Relaxed surfaces of ZrY2Ru2Ag2 (I4/mmm)

Miller indices refer to the conventional cell with roughly a = 3.4 Å, c = 23.6 Å. A slab's termination, or an adsorbate's site, needn't be the most stable one. Unless it was free, the lattice is the bulk crystal's, which may come from another functional.

A (001) slab (2 Ag, 2 Ru, 2 Y and 1 Zr atoms), relaxed in RPBE:
7
Lattice="3.4095 0 0 0 3.4095 0 0 0 26.017" pbc="T T F"
Ag 0 0 7.505
Y 1.705 1.705 9.643
Ru 0 0 11.424
Zr 1.705 1.705 13.008
Ru 0 0 14.593
Y 1.705 1.705 16.374
Ag 0 0 18.512

A (001) slab with H added as an adsorbate (8 Ag, 1 H, 8 Ru, 8 Y and 4 Zr atoms), relaxed in RPBE with the first 16 atoms held:
29
Lattice="6.819 0 0 0 6.819 0 0 0 26.017" pbc="T T F"
Ag 0 0 6.255
Ag 3.409 0 6.255
Ag 0 3.409 6.255
Ag 3.409 3.409 6.255
Y 1.705 1.705 8.393
Y 5.114 1.705 8.393
Y 1.705 5.114 8.393
Y 5.114 5.114 8.393
Ru 0 0 10.174
Ru 3.409 0 10.174
Ru 0 3.409 10.174
Ru 3.409 3.409 10.174
Zr 1.705 1.705 11.758
Zr 5.114 1.705 11.758
Zr 1.705 5.114 11.758
Zr 5.114 5.114 11.758
Ru 0.018 0 13.349
Ru 3.391 0 13.349
Ru 0.018 3.409 13.331
Ru 3.392 3.409 13.331
Y 5.114 1.721 15.072
Y 5.114 5.098 15.072
Y 1.705 1.679 15.201
Y 1.705 5.14 15.201
H 1.705 0 16.991
Ag 3.671 0 17.276
Ag 6.557 0 17.276
Ag 3.534 3.409 17.269
Ag 6.695 3.409 17.269

A (001) slab with H added as an adsorbate (8 Ag, 1 H, 8 Ru, 8 Y and 4 Zr atoms), relaxed in RPBE with the first 16 atoms held:
29
Lattice="6.819 0 0 0 6.819 0 0 0 26.017" pbc="T T F"
Ag 0 0 6.255
Ag 3.409 0 6.255
Ag 0 3.409 6.255
Ag 3.409 3.409 6.255
Y 1.705 1.705 8.393
Y 5.114 1.705 8.393
Y 1.705 5.114 8.393
Y 5.114 5.114 8.393
Ru 0 0 10.174
Ru 3.409 0 10.174
Ru 0 3.409 10.174
Ru 3.409 3.409 10.174
Zr 1.705 1.705 11.758
Zr 5.114 1.705 11.758
Zr 1.705 5.114 11.758
Zr 5.114 5.114 11.758
Ru 3.397 0.015 13.342
Ru 0.015 3.397 13.342
Ru 3.404 3.404 13.328
Ru 0.009 0.009 13.353
Y 5.147 1.692 15.115
Y 1.692 5.147 15.115
Y 5.084 5.084 15.093
Y 1.743 1.743 15.218
Ag 3.496 3.496 17.274
Ag 6.795 3.621 17.284
Ag 6.696 6.696 17.269
Ag 3.621 6.795 17.284
H 1.154 1.154 17.414

A (001) slab with CO added as an adsorbate (8 Ag, 1 C, 1 O, 8 Ru, 8 Y and 4 Zr atoms), relaxed in RPBE with the first 16 atoms held:
30
Lattice="6.819 0 0 0 6.819 0 0 0 26.017" pbc="T T F"
Ag 0 0 6.255
Ag 3.409 0 6.255
Ag 0 3.409 6.255
Ag 3.409 3.409 6.255
Y 1.705 1.705 8.393
Y 5.114 1.705 8.393
Y 1.705 5.114 8.393
Y 5.114 5.114 8.393
Ru 0 0 10.174
Ru 3.409 0 10.174
Ru 0 3.409 10.174
Ru 3.409 3.409 10.174
Zr 1.705 1.705 11.758
Zr 5.114 1.705 11.758
Zr 1.705 5.114 11.758
Zr 5.114 5.114 11.758
Ru 0.016 0.018 13.334
Ru 3.393 0.018 13.334
Ru 0.016 3.395 13.335
Ru 3.393 3.395 13.335
Y 5.114 5.118 15.028
Y 5.114 1.709 15.088
Y 1.705 5.117 15.088
Y 1.705 1.707 15.415
Ag 3.59 3.596 17.238
Ag 6.639 3.596 17.238
Ag 3.589 6.646 17.233
Ag 6.64 6.646 17.233
C 1.705 1.698 17.987
O 1.705 1.695 19.166
